Relaxed point defects in SnHg3Li2Cd6Te4Se8 (P-4)

Each is one defect in a periodic cell, named by the atoms that it adds and removes. Nearby atoms may have rearranged, and its site needn't be the most stable one. Unless it was free, the lattice is the bulk crystal's, which may come from another functional.

One Cd vacancy (Cd23Hg12Li8Se32Sn4Te16), relaxed in r2SCAN+rVV10:
95
Lattice="12.3805 0 0 0 12.3805 0 12.3805 12.3805 18.5318" pbc="T T T"
Hg 3.057 3.042 0.045
Hg 9.393 3.096 0.045
Sn 6.201 6.146 0.02
Sn 0.035 6.167 0.011
Hg 3.291 9.384 0.071
Te 1.65 1.348 1.741
Te 7.736 1.547 1.683
Te 4.66 4.629 1.744
Te 7.733 7.707 1.708
Te 1.527 7.796 1.696
Te 10.865 10.836 1.673
Te 10.963 4.635 1.805
Te 4.654 11.036 1.792
Li 6.246 9.401 3.226
Li 12.398 2.828 3.278
Li 6.173 3.004 3.343
Li 12.342 9.291 3.353
Hg 3.103 6.368 3.554
Hg 9.309 12.394 3.626
Hg 9.247 6.166 3.729
Hg 3.08 12.516 4.469
Se 4.733 8.079 4.671
Se 7.733 10.678 4.744
Se 7.563 4.539 4.795
Se 10.979 7.76 4.798
Se 13.746 10.739 4.84
Se 10.895 14.045 4.825
Se 4.794 14.185 4.983
Se 14.606 4.709 5.439
Cd 5.973 6.263 6.115
Cd 6.231 12.35 6.165
Cd 9.269 9.172 6.286
Cd 15.48 9.337 6.322
Cd 9.286 15.568 6.287
Cd 12.516 6.253 6.378
Cd 12.309 12.404 6.437
Se 16.334 17.113 7.108
Se 14.013 14.022 7.544
Se 7.636 7.627 7.707
Se 7.811 13.876 7.718
Se 10.724 10.792 7.793
Se 17.056 10.886 7.772
Se 10.91 17.032 7.757
Se 13.867 7.936 7.859
Cd 15.364 6.208 9.143
Cd 15.339 12.434 9.1
Cd 9.29 6.173 9.179
Cd 6.181 9.263 9.215
Cd 12.466 15.335 9.16
Cd 9.275 12.353 9.332
Cd 12.277 9.387 9.385
Cd 6.437 15.084 9.52
Se 17.012 7.647 10.65
Se 10.85 13.931 10.747
Se 7.683 17.038 10.689
Se 13.897 17.008 10.689
Se 10.773 7.707 10.754
Se 7.667 10.817 10.767
Se 13.928 10.892 10.764
Se 16.921 13.88 10.753
Cd 15.471 9.227 12.13
Cd 9.244 9.28 12.239
Cd 9.28 15.5 12.191
Cd 15.458 15.546 12.232
Cd 12.364 18.537 12.219
Cd 18.483 12.34 12.293
Cd 12.381 12.406 12.298
Cd 18.526 18.564 12.268
Se 16.869 10.825 13.736
Se 10.731 10.886 13.742
Se 20.187 13.858 13.674
Se 10.712 17.097 13.733
Se 14.022 20.013 13.687
Se 20.188 20.019 13.739
Se 14.044 13.884 13.75
Se 16.939 17.088 13.781
Hg 12.362 15.478 14.904
Hg 18.546 21.633 14.945
Hg 12.42 21.662 14.878
Hg 18.589 15.45 14.969
Li 15.46 12.354 15.12
Li 21.649 12.401 15.073
Li 15.459 18.574 15.119
Li 21.653 18.57 15.131
Te 17.012 13.871 16.804
Te 23.216 13.865 16.796
Te 13.954 17.04 16.822
Te 20.175 17.04 16.848
Te 17.01 20.039 16.847
Te 23.246 20.041 16.812
Te 13.969 23.197 16.822
Te 20.144 23.247 16.769
Sn 12.423 12.372 18.508
Hg 21.671 21.644 18.493
Sn 18.592 24.743 18.511
